Relaxed structures: P63/mmc Cd(10-11) on Cmcm MgTi2O5(001)

4 cells of Cd(10-11) on 4 of MgTi2O5(001), with [01-1-1] along [100]; the film is strained by +2.7% and −3.3% in the plane and +0.2% along its normal. The learned potential PET-MAD placed the film on the substrate, for up to three pairs of terminations. DFT then relaxed up to 6 Å on each side of the interface, with the rest of the substrate held and the rest of the film rigid, and the same atoms of each slab alone.

The interface (Cd40Mg16O80Ti32), relaxed in r2SCAN+rVV10:
168
Lattice="-7.4632 0 0 0 -9.7051 0 0 0 44.8" pbc="T T F"
O -5.598 -5.278 6.895
O -1.867 -5.278 6.895
O -3.732 -0.426 6.895
O -0.001 -0.426 6.895
O -5.597 -7.934 7.374
O -1.866 -7.934 7.374
O -3.731 -3.081 7.374
O 0 -3.081 7.374
Ti -3.733 -8.485 7.544
Ti -0.002 -8.485 7.544
Ti -5.599 -3.632 7.544
Ti -1.867 -3.632 7.544
O -3.732 -6.674 8.635
O 0 -6.674 8.635
Ti -5.599 -6.224 8.557
Ti -1.867 -6.224 8.557
O -5.598 -1.822 8.635
O -1.866 -1.822 8.635
Ti -3.733 -1.372 8.557
Ti -0.001 -1.372 8.557
O -3.733 -9.278 9.182
O -0.001 -9.278 9.182
O -5.599 -4.426 9.182
O -1.867 -4.426 9.182
Mg -3.732 -7.776 10.541
Mg 0 -7.776 10.541
O -5.597 -6.962 10.489
O -1.865 -6.962 10.489
Mg -5.598 -2.924 10.541
Mg -1.866 -2.924 10.541
O -3.731 -2.109 10.489
O 0 -2.109 10.489
O -3.732 -9.249 11.865
O 0 -9.249 11.865
O -5.597 -4.396 11.865
O -1.866 -4.396 11.865
Ti -5.597 -6.145 12.331
Ti -1.866 -6.145 12.331
Ti -3.732 -1.293 12.331
Ti 0 -1.293 12.331
O -3.732 -6.661 12.375
O 0 -6.661 12.375
O -5.597 -1.808 12.375
O -1.866 -1.808 12.375
O -5.597 -7.897 13.62
O -1.866 -7.897 13.62
O -3.732 -3.044 13.62
O 0 -3.044 13.62
Ti -3.732 -8.412 13.664
Ti 0 -8.412 13.664
Ti -5.597 -3.56 13.664
Ti -1.866 -3.56 13.664
O -5.597 -5.309 14.13
O -1.866 -5.309 14.13
O -3.732 -0.456 14.13
O 0 -0.456 14.13
O -3.732 -7.589 15.489
O 0 -7.589 15.489
Mg -5.597 -6.76 15.489
Mg -1.866 -6.76 15.489
O -5.597 -2.737 15.489
O -1.866 -2.737 15.489
Mg -3.732 -1.907 15.489
Mg 0 -1.907 15.489
O -5.597 -5.309 16.849
O -1.866 -5.309 16.849
O -3.732 -0.456 16.849
O 0 -0.456 16.849
Ti -3.732 -8.412 17.315
Ti 0 -8.412 17.315
Ti -5.597 -3.56 17.315
Ti -1.866 -3.56 17.315
O -5.597 -7.897 17.359
O -1.866 -7.897 17.359
O -3.732 -3.044 17.359
O 0 -3.044 17.359
O -3.732 -6.661 18.604
O 0 -6.661 18.604
Ti -5.597 -6.145 18.648
Ti -1.866 -6.145 18.648
O -5.597 -1.808 18.604
O -1.866 -1.808 18.604
Ti -3.732 -1.293 18.648
Ti 0 -1.293 18.648
O -3.732 -9.249 19.114
O 0 -9.249 19.114
O -5.597 -4.396 19.114
O -1.866 -4.396 19.114
Mg -7.459 -7.797 20.48
Mg -3.726 -7.805 20.491
O -5.59 -6.96 20.477
O -1.862 -6.959 20.474
Mg -5.598 -2.949 20.487
Mg -1.875 -2.943 20.483
O -3.737 -2.099 20.482
O -0.006 -2.11 20.481
O -7.45 -9.269 21.829
O -5.606 -4.406 21.847
O -1.882 -4.394 21.837
O -3.72 -9.259 21.852
O -7.455 -6.644 22.335
O -3.72 -6.635 22.349
Ti -5.588 -6.139 22.293
Ti -1.861 -6.121 22.281
Ti -3.741 -1.274 22.303
Ti -0.005 -1.297 22.296
O -5.607 -1.794 22.353
O -1.877 -1.789 22.36
O -5.582 -7.897 23.54
O -1.841 -7.905 23.544
Ti -7.44 -8.407 23.611
O -3.756 -3.049 23.564
O -0.016 -3.039 23.566
Ti -3.717 -8.388 23.687
Ti -5.615 -3.552 23.66
Ti -1.885 -3.53 23.667
O -1.841 -5.276 24.135
O -5.612 -5.293 24.159
O -7.455 -0.435 24.151
O -3.753 -0.433 24.175
Mg -1.817 -6.814 25.294
O -7.417 -7.563 25.382
O -3.705 -7.475 25.361
Mg -5.571 -6.817 25.369
O -5.624 -2.715 25.42
O -1.909 -2.655 25.393
Mg -3.78 -1.972 25.363
Mg -0.022 -1.96 25.371
Cd -0.066 -8.894 27.201
Cd -5.944 -4.04 27.374
Cd -1.894 -3.242 27.691
Cd -3.093 -7.616 27.775
Cd -0.74 -5.764 27.934
Cd -2.4 -0.541 28.495
Cd -7.163 -1.652 28.606
Cd -5.599 -6.564 28.748
Cd -5.123 -9.368 28.991
Cd -4.379 -2.539 29.217
Cd -3.069 -5.157 29.472
Cd -0.671 -7.865 29.849
Cd -3.243 -7.684 31.167
Cd -6.86 -2.827 31.212
Cd -5.199 -5.185 31.34
Cd -1.195 -0.56 31.253
Cd -0.666 -5.544 31.63
Cd -2.514 -3.223 31.698
Cd -4.276 -0.814 31.723
Cd -6.085 -8.097 31.849
Cd -1.099 -8.016 33.572
Cd -2.965 -5.59 33.572
Cd -4.831 -3.164 33.572
Cd -6.697 -0.738 33.572
Cd -4.026 -8.361 34.078
Cd -5.892 -5.934 34.078
Cd -0.294 -3.508 34.078
Cd -2.16 -1.082 34.078
Cd -6.465 -8.319 35.691
Cd -0.868 -5.893 35.691
Cd -2.734 -3.467 35.691
Cd -4.599 -1.04 35.691
Cd -1.629 -8.428 36.974
Cd -3.495 -6.001 36.974
Cd -5.361 -3.575 36.974
Cd -7.227 -1.149 36.974
Cd -4.427 -8.669 37.837
Cd -6.292 -6.242 37.837
Cd -0.695 -3.816 37.837
Cd -2.561 -1.39 37.837

The strained slab of P63/mmc Cd(10-11) alone (Cd40), relaxed in r2SCAN+rVV10:
40
Lattice="-7.4632 0 0 0 -9.7051 0 0 0 25.6" pbc="T T F"
Cd -7.089 -8.149 7.441
Cd -4.527 -9.203 7.953
Cd -2.551 -7.198 8.13
Cd -1.707 -0.188 8.249
Cd -0.391 -5.454 8.568
Cd -5.254 -6.657 9.207
Cd -5.754 -3.684 9.171
Cd -0.986 -2.736 9.213
Cd -3.062 -4.698 9.434
Cd -3.711 -1.79 9.527
Cd -6.435 -0.615 9.801
Cd -0.525 -7.807 10.334
Cd -3.156 -7.594 11.501
Cd -1.425 -0.476 11.666
Cd -4.975 -5.123 11.796
Cd -6.86 -2.759 11.829
Cd -2.491 -3.224 12.13
Cd -0.577 -5.53 12.156
Cd -4.292 -0.703 12.247
Cd -5.96 -7.965 12.345
Cd -1.043 -7.941 14.046
Cd -2.909 -5.514 14.046
Cd -4.775 -3.088 14.046
Cd -6.641 -0.662 14.046
Cd -3.97 -8.285 14.552
Cd -5.835 -5.859 14.552
Cd -0.238 -3.432 14.552
Cd -2.104 -1.006 14.552
Cd -6.409 -8.243 16.165
Cd -0.812 -5.817 16.165
Cd -2.678 -3.391 16.165
Cd -4.543 -0.965 16.165
Cd -1.573 -8.352 17.448
Cd -3.439 -5.926 17.448
Cd -5.305 -3.499 17.448
Cd -7.17 -1.073 17.448
Cd -4.37 -8.593 18.311
Cd -6.236 -6.167 18.311
Cd -0.639 -3.74 18.311
Cd -2.505 -1.314 18.311

The interface (Cd40Mg16O80Ti32), relaxed in r2SCAN+rVV10:
168
Lattice="-7.4632 0 0 0 -9.7051 0 0 0 44.8" pbc="T T F"
O -5.598 -5.278 7.049
O -1.867 -5.278 7.049
O -3.732 -0.426 7.049
O -0.001 -0.426 7.049
O -5.597 -7.934 7.529
O -1.866 -7.934 7.529
O -3.731 -3.081 7.529
O 0 -3.081 7.529
Ti -3.733 -8.485 7.698
Ti -0.002 -8.485 7.698
Ti -5.599 -3.632 7.698
Ti -1.867 -3.632 7.698
Ti -5.599 -6.224 8.711
Ti -1.867 -6.224 8.711
Ti -3.733 -1.372 8.711
Ti -0.001 -1.372 8.711
O -3.732 -6.674 8.789
O 0 -6.674 8.789
O -5.598 -1.822 8.789
O -1.866 -1.822 8.789
O -3.733 -9.278 9.337
O -0.001 -9.278 9.337
O -5.599 -4.426 9.337
O -1.867 -4.426 9.337
O -5.597 -6.962 10.643
O -1.865 -6.962 10.643
O -3.731 -2.109 10.643
O 0 -2.109 10.643
Mg -3.732 -7.776 10.695
Mg 0 -7.776 10.695
Mg -5.598 -2.924 10.695
Mg -1.866 -2.924 10.695
O -3.732 -9.249 12.019
O 0 -9.249 12.019
O -5.597 -4.396 12.019
O -1.866 -4.396 12.019
O -3.732 -6.661 12.529
O 0 -6.661 12.529
Ti -5.597 -6.145 12.485
Ti -1.866 -6.145 12.485
O -5.597 -1.808 12.529
O -1.866 -1.808 12.529
Ti -3.732 -1.293 12.485
Ti 0 -1.293 12.485
Ti -3.732 -8.412 13.818
Ti 0 -8.412 13.818
O -5.597 -7.897 13.774
O -1.866 -7.897 13.774
Ti -5.597 -3.56 13.818
Ti -1.866 -3.56 13.818
O -3.732 -3.044 13.774
O 0 -3.044 13.774
O -5.597 -5.309 14.284
O -1.866 -5.309 14.284
O -3.732 -0.456 14.284
O 0 -0.456 14.284
O -3.732 -7.589 15.644
O 0 -7.589 15.644
Mg -5.597 -6.76 15.644
Mg -1.866 -6.76 15.644
O -5.597 -2.737 15.644
O -1.866 -2.737 15.644
Mg -3.732 -1.907 15.644
Mg 0 -1.907 15.644
O -5.597 -5.309 17.003
O -1.866 -5.309 17.003
O -3.732 -0.456 17.003
O 0 -0.456 17.003
Ti -3.732 -8.412 17.47
Ti 0 -8.412 17.47
O -5.597 -7.897 17.513
O -1.866 -7.897 17.513
Ti -5.597 -3.56 17.47
Ti -1.866 -3.56 17.47
O -3.732 -3.044 17.513
O 0 -3.044 17.513
O -3.732 -6.661 18.758
O 0 -6.661 18.758
Ti -5.597 -6.145 18.802
Ti -1.866 -6.145 18.802
O -5.597 -1.808 18.758
O -1.866 -1.808 18.758
Ti -3.732 -1.293 18.802
Ti 0 -1.293 18.802
O -3.732 -9.249 19.268
O 0 -9.249 19.268
O -5.597 -4.396 19.268
O -1.866 -4.396 19.268
Mg -7.461 -7.803 20.643
Mg -3.729 -7.803 20.641
O -5.596 -6.965 20.632
O -1.863 -6.962 20.637
Mg -5.601 -2.944 20.631
Mg -1.865 -2.95 20.638
O -3.733 -2.109 20.632
O -0.003 -2.101 20.631
O -3.725 -9.263 22
O -7.458 -9.245 22.01
O -5.601 -4.412 21.972
O -1.868 -4.418 21.989
Ti -5.595 -6.134 22.442
Ti -3.732 -1.294 22.445
Ti -0.005 -1.271 22.441
O -3.728 -6.654 22.51
O -7.459 -6.644 22.518
Ti -1.863 -6.144 22.452
O -5.603 -1.79 22.495
O -1.868 -1.789 22.495
O -5.589 -7.903 23.729
O -1.856 -7.906 23.729
O -3.738 -3.049 23.691
O -0.009 -3.045 23.69
Ti -7.452 -8.39 23.847
Ti -3.724 -8.417 23.807
Ti -1.871 -3.551 23.798
Ti -5.608 -3.538 23.783
O -5.593 -5.283 24.282
O -1.87 -5.293 24.317
O -3.737 -0.452 24.315
O -7.462 -0.43 24.305
Mg -5.569 -6.792 25.495
Mg -1.86 -6.836 25.519
O -5.616 -2.711 25.53
O -1.874 -2.691 25.525
Mg -3.747 -1.997 25.513
Mg -0.017 -1.951 25.494
O -3.714 -7.574 25.568
O -7.45 -7.507 25.599
Cd -6.12 -4.17 27.392
Cd -1.536 -4.092 27.436
Cd -4.079 -8.887 27.498
Cd -6.978 -7.989 27.94
Cd -3.927 -5.778 28.017
Cd -6.157 -1.068 28.127
Cd -1.586 -0.726 28.166
Cd -3.735 -2.735 28.725
Cd -2.112 -7.718 29.411
Cd -0.212 -5.521 29.708
Cd -6.134 -3.082 30.306
Cd -4.136 -0.278 30.327
Cd -5.234 -7.208 30.442
Cd -7.273 -9.616 30.696
Cd -3.2 -5.003 30.692
Cd -1.546 -2.47 30.68
Cd -0.434 -7.232 32.438
Cd -2.195 -9.655 32.52
Cd -5.927 -5.006 32.505
Cd -4.05 -2.514 32.514
Cd -5.258 -9.273 32.946
Cd -3.393 -6.846 32.946
Cd -1.527 -4.42 32.946
Cd -7.124 -1.994 32.946
Cd -0.268 -9.275 34.885
Cd -5.866 -6.848 34.885
Cd -4 -4.422 34.885
Cd -2.134 -1.996 34.885
Cd -3.376 -8.781 35.324
Cd -1.51 -6.355 35.324
Cd -7.108 -3.929 35.324
Cd -5.242 -1.502 35.324
Cd -5.775 -8.816 37.388
Cd -3.909 -6.39 37.388
Cd -2.043 -3.964 37.388
Cd -0.177 -1.537 37.388
Cd -1.391 -8.364 37.712
Cd -6.988 -5.937 37.712
Cd -5.123 -3.511 37.712
Cd -3.257 -1.085 37.712

The strained slab of P63/mmc Cd(10-11) alone (Cd40), relaxed in r2SCAN+rVV10:
40
Lattice="-7.4632 0 0 0 -9.7051 0 0 0 23.04" pbc="T T F"
Cd -4.317 -8.13 6.588
Cd -2.446 -5.707 6.587
Cd -0.579 -3.277 6.586
Cd -6.181 -0.848 6.586
Cd -7.257 -7.771 7.065
Cd -5.386 -5.348 7.066
Cd -3.516 -2.924 7.069
Cd -1.657 -0.495 7.068
Cd -2.29 -7.772 8.814
Cd -0.422 -5.344 8.812
Cd -6.018 -2.919 8.809
Cd -4.154 -0.494 8.811
Cd -5.324 -7.309 9.477
Cd -3.456 -4.883 9.478
Cd -1.588 -2.457 9.477
Cd -7.188 -0.03 9.477
Cd -0.397 -7.28 11.269
Cd -5.995 -4.854 11.268
Cd -4.128 -2.428 11.268
Cd -2.263 -0.002 11.268
Cd -5.304 -9.262 11.739
Cd -3.438 -6.836 11.739
Cd -1.573 -4.41 11.739
Cd -7.17 -1.983 11.739
Cd -0.314 -9.264 13.679
Cd -5.912 -6.838 13.679
Cd -4.046 -4.412 13.679
Cd -2.18 -1.985 13.679
Cd -3.422 -8.771 14.118
Cd -1.556 -6.344 14.118
Cd -7.154 -3.918 14.118
Cd -5.288 -1.492 14.118
Cd -5.821 -8.805 16.182
Cd -3.955 -6.379 16.182
Cd -2.089 -3.953 16.182
Cd -0.224 -1.527 16.182
Cd -1.437 -8.353 16.506
Cd -7.034 -5.927 16.506
Cd -5.169 -3.5 16.506
Cd -3.303 -1.074 16.506

The interface (Cd40Mg16O80Ti32), relaxed in r2SCAN+rVV10:
168
Lattice="-7.4632 0 0 0 -9.7051 0 0 0 44.8" pbc="T T F"
O -5.596 -7.079 6.901
O -1.865 -7.079 6.901
O -7.462 -2.227 6.901
O -3.73 -2.227 6.901
Mg -3.732 -7.682 7.026
Mg 0 -7.682 7.026
Mg -5.598 -2.83 7.026
Mg -1.866 -2.83 7.026
O -3.733 -9.27 8.117
O -0.001 -9.27 8.117
O -5.599 -4.418 8.117
O -1.867 -4.418 8.117
Ti -5.598 -6.167 8.595
Ti -1.867 -6.167 8.595
Ti -3.733 -1.315 8.595
Ti -0.001 -1.315 8.595
O -3.733 -6.632 8.752
O -0.002 -6.632 8.752
O -5.599 -1.78 8.752
O -1.867 -1.78 8.752
O -5.598 -7.927 9.928
O -1.866 -7.927 9.928
O -3.732 -3.074 9.928
O -0.001 -3.074 9.928
Ti -7.461 -8.443 9.995
Ti -3.729 -8.443 9.995
Ti -5.595 -3.59 9.995
Ti -1.863 -3.59 9.995
O -5.597 -5.306 10.439
O -1.865 -5.306 10.439
O -3.731 -0.453 10.439
O 0.001 -0.453 10.439
O -3.732 -7.589 11.8
O 0 -7.589 11.8
Mg -5.597 -6.76 11.8
Mg -1.866 -6.76 11.8
O -5.597 -2.737 11.8
O -1.866 -2.737 11.8
Mg -3.732 -1.907 11.8
Mg 0 -1.907 11.8
O -5.597 -5.309 13.159
O -1.866 -5.309 13.159
O -3.732 -0.456 13.159
O 0 -0.456 13.159
Ti -3.732 -8.412 13.625
Ti 0 -8.412 13.625
Ti -5.597 -3.56 13.625
Ti -1.866 -3.56 13.625
O -5.597 -7.897 13.669
O -1.866 -7.897 13.669
O -3.732 -3.044 13.669
O 0 -3.044 13.669
O -3.732 -6.661 14.914
O 0 -6.661 14.914
O -5.597 -1.808 14.914
O -1.866 -1.808 14.914
Ti -5.597 -6.145 14.958
Ti -1.866 -6.145 14.958
Ti -3.732 -1.293 14.958
Ti 0 -1.293 14.958
O -3.732 -9.249 15.424
O 0 -9.249 15.424
O -5.597 -4.396 15.424
O -1.866 -4.396 15.424
Mg -3.732 -7.798 16.784
Mg 0 -7.798 16.784
O -5.597 -6.968 16.784
O -1.866 -6.968 16.784
Mg -5.597 -2.945 16.784
Mg -1.866 -2.945 16.784
O -3.732 -2.116 16.784
O 0 -2.116 16.784
O -3.732 -9.249 18.144
O 0 -9.249 18.144
O -5.597 -4.396 18.144
O -1.866 -4.396 18.144
Ti -5.597 -6.145 18.61
Ti -1.866 -6.145 18.61
Ti -3.732 -1.293 18.61
Ti 0 -1.293 18.61
O -3.732 -6.661 18.654
O 0 -6.661 18.654
O -5.597 -1.808 18.654
O -1.866 -1.808 18.654
Ti -3.732 -8.412 19.943
Ti 0 -8.412 19.943
O -5.597 -7.897 19.899
O -1.866 -7.897 19.899
Ti -5.597 -3.56 19.943
Ti -1.866 -3.56 19.943
O -3.732 -3.044 19.899
O 0 -3.044 19.899
O -5.597 -5.309 20.409
O -1.866 -5.309 20.409
O -3.732 -0.456 20.409
O 0 -0.456 20.409
Mg -5.592 -6.773 21.745
Mg -1.869 -6.791 21.723
Mg -3.74 -1.931 21.732
Mg -0.003 -1.931 21.734
O -7.457 -7.596 21.789
O -3.736 -7.601 21.774
O -5.598 -2.749 21.78
O -1.877 -2.745 21.782
O -5.528 -5.285 23.11
O -1.911 -5.282 23.07
O -7.455 -0.428 23.093
O -3.768 -0.439 23.092
O -1.867 -7.904 23.611
O -0.006 -3.033 23.606
Ti -3.733 -8.346 23.677
Ti 0 -8.342 23.69
O -5.598 -7.88 23.65
Ti -5.607 -3.533 23.677
Ti -1.866 -3.495 23.687
O -3.739 -3.053 23.672
Ti -1.883 -6.101 24.7
Ti -7.445 -1.254 24.731
Ti -3.762 -1.254 24.74
Ti -5.614 -6.122 24.803
O -0.024 -6.655 24.852
O -3.718 -6.61 24.875
O -5.603 -1.782 24.911
O -1.874 -1.772 24.881
O -7.445 -9.307 25.418
O -3.7 -9.259 25.37
O -5.802 -4.421 25.405
O -1.742 -4.442 25.382
Cd -0.01 -4.159 27.169
Cd -1.904 -1.796 27.446
Cd -3.951 -9.118 27.654
Cd -5.612 -6.759 27.727
Cd -6.851 -9.346 27.767
Cd -4.69 -2.136 28.095
Cd -0.777 -6.622 28.713
Cd -2.602 -4.287 28.768
Cd -7.245 -2.084 29.429
Cd -1.673 -9.337 29.454
Cd -5.462 -4.526 29.537
Cd -3.499 -6.941 29.622
Cd -4.255 -9.443 31.031
Cd -6.107 -7.06 31.022
Cd -2.374 -2.08 31.029
Cd -0.437 -4.497 31.19
Cd -1.525 -7.343 31.8
Cd -3.39 -4.867 31.812
Cd -5.261 -2.456 31.751
Cd -7.15 -0.08 31.761
Cd -3.959 -7.279 33.526
Cd -5.825 -4.853 33.526
Cd -0.228 -2.427 33.526
Cd -2.093 -0.001 33.526
Cd -6.886 -7.624 34.031
Cd -1.288 -5.197 34.031
Cd -3.154 -2.771 34.031
Cd -5.02 -0.345 34.031
Cd -1.862 -7.582 35.644
Cd -3.728 -5.156 35.644
Cd -5.594 -2.73 35.644
Cd -7.459 -0.303 35.644
Cd -4.489 -7.691 36.927
Cd -6.355 -5.264 36.927
Cd -0.757 -2.838 36.927
Cd -2.623 -0.412 36.927
Cd -7.287 -7.932 37.791
Cd -1.689 -5.505 37.791
Cd -3.555 -3.079 37.791
Cd -5.421 -0.653 37.791
